Relaxed surfaces of ErNbRuOs (F-43m)

Miller indices refer to the conventional cell with roughly a = 6.5 Å. A slab's termination, or an adsorbate's site, needn't be the most stable one. Unless it was free, the lattice is the bulk crystal's, which may come from another functional.

A (110) slab (7 Er, 7 Nb, 7 Os and 7 Ru atoms), relaxed in r2SCAN:
28
Lattice="4.5912 0 0 0 6.493 0 0 0 29.0537" pbc="T T F"
Er 0 0.008 7.238
Ru 2.296 1.711 7.814
Nb 0 3.286 7.83
Os 2.296 4.785 7.802
Nb 2.296 0.003 9.738
Os 0 1.587 9.882
Ru 0 4.904 9.891
Er 2.296 3.242 10.025
Er 0 6.49 12.176
Ru 2.296 1.609 12.261
Nb 0 3.243 12.27
Os 2.296 4.869 12.27
Os 0 1.596 14.527
Er 2.296 3.231 14.527
Ru 0 4.874 14.527
Nb 2.296 6.478 14.527
Ru 2.296 1.609 16.792
Nb 0 3.243 16.784
Os 2.296 4.869 16.784
Er 0 6.49 16.878
Er 2.296 3.242 19.028
Os 0 1.587 19.171
Ru 0 4.904 19.163
Nb 2.296 0.003 19.316
Ru 2.296 1.711 21.24
Nb 0 3.286 21.224
Os 2.296 4.785 21.251
Er 0 0.008 21.815

A (111) slab (4 Er, 4 Nb, 4 Os and 4 Ru atoms), relaxed in r2SCAN with the first 6 atoms held:
16
Lattice="4.5912 0 0 -2.2956 3.9761 0 0 0 29.3378" pbc="T T F"
Os 2.296 1.325 12.326
Nb 0 0 13.263
Ru 0 2.651 14.2
Er 2.296 1.325 15.137
Os 0 0 16.075
Nb 0 2.651 17.012
Er 0 0 7.544
Os 0 2.651 8.706
Nb 2.296 1.325 9.461
Ru 0 0 10.425
Er 0 2.651 11.382
Ru 2.296 1.325 17.967
Er 0 0 18.876
Os 0 2.651 19.897
Nb 2.296 1.325 20.695
Ru 0 0 21.455

A (331) slab (7 Er, 7 Nb, 7 Os and 7 Ru atoms), relaxed in r2SCAN with the first 10 atoms held:
28
Lattice="4.5912 0 0 2.2956 10.0064 0 0 0 25.3348" pbc="T T F"
Os 2.296 5.793 10.992
Nb 4.591 4.213 11.364
Ru 2.296 2.633 11.736
Er 4.591 1.053 12.109
Os 4.591 9.48 12.481
Nb 2.296 7.9 12.854
Ru 4.591 6.32 13.226
Er 2.296 4.74 13.598
Os 4.591 3.16 13.971
Nb 2.296 1.58 14.343
Er 4.591 0.05 7.558
Os 4.591 8.452 8.265
Nb 2.296 6.932 8.574
Er 2.296 3.611 8.848
Ru 4.591 5.357 8.992
Os 4.591 2.006 9.599
Nb 2.296 0.539 9.829
Ru 2.296 8.959 10.258
Er 4.591 7.394 10.695
Ru 4.591 0.059 14.726
Er 4.591 8.415 15.031
Os 2.296 6.861 15.453
Nb 4.591 5.328 15.799
Ru 2.296 3.784 16.05
Os 2.296 0.479 16.736
Er 4.591 2.244 16.89
Nb 2.296 9.107 17.032
Ru 4.591 7.089 17.333

A (100) slab (10 Er, 10 Nb, 10 Os and 10 Ru atoms), relaxed in r2SCAN:
40
Lattice="6.493 0 0 0 6.493 0 0 0 31.5125" pbc="T T F"
Os 1.623 1.623 7.967
Ru 1.623 4.87 7.974
Er 3.492 3.274 8.99
Er 6.247 6.466 8.99
Nb 2.982 0.031 9.402
Nb 0.265 3.216 9.402
Ru 1.623 1.623 10.909
Os 4.87 1.623 10.868
Os 1.623 4.87 10.902
Ru 4.87 4.87 10.871
Nb 3.276 3.25 12.467
Er 6.48 3.248 12.543
Er 3.259 6.491 12.543
Nb 6.463 6.49 12.467
Os 1.623 1.623 14.125
Ru 4.87 1.623 14.147
Ru 1.623 4.87 14.127
Os 4.87 4.87 14.147
Er 0.008 0 15.756
Nb 3.245 0 15.756
Nb 0.001 3.247 15.756
Er 3.238 3.247 15.756
Ru 1.623 1.623 17.386
Os 4.87 1.623 17.366
Os 1.623 4.87 17.388
Ru 4.87 4.87 17.366
Er 3.259 0.002 18.969
Nb 6.463 0.003 19.045
Nb 3.276 3.243 19.045
Er 6.48 3.245 18.969
Os 1.623 1.623 20.611
Ru 4.87 1.623 20.641
Ru 1.623 4.87 20.604
Os 4.87 4.87 20.644
Nb 0.265 3.277 22.11
Nb 2.982 6.462 22.11
Er 6.247 0.027 22.522
Er 3.492 3.219 22.522
Ru 1.623 1.623 23.538
Os 1.623 4.87 23.546
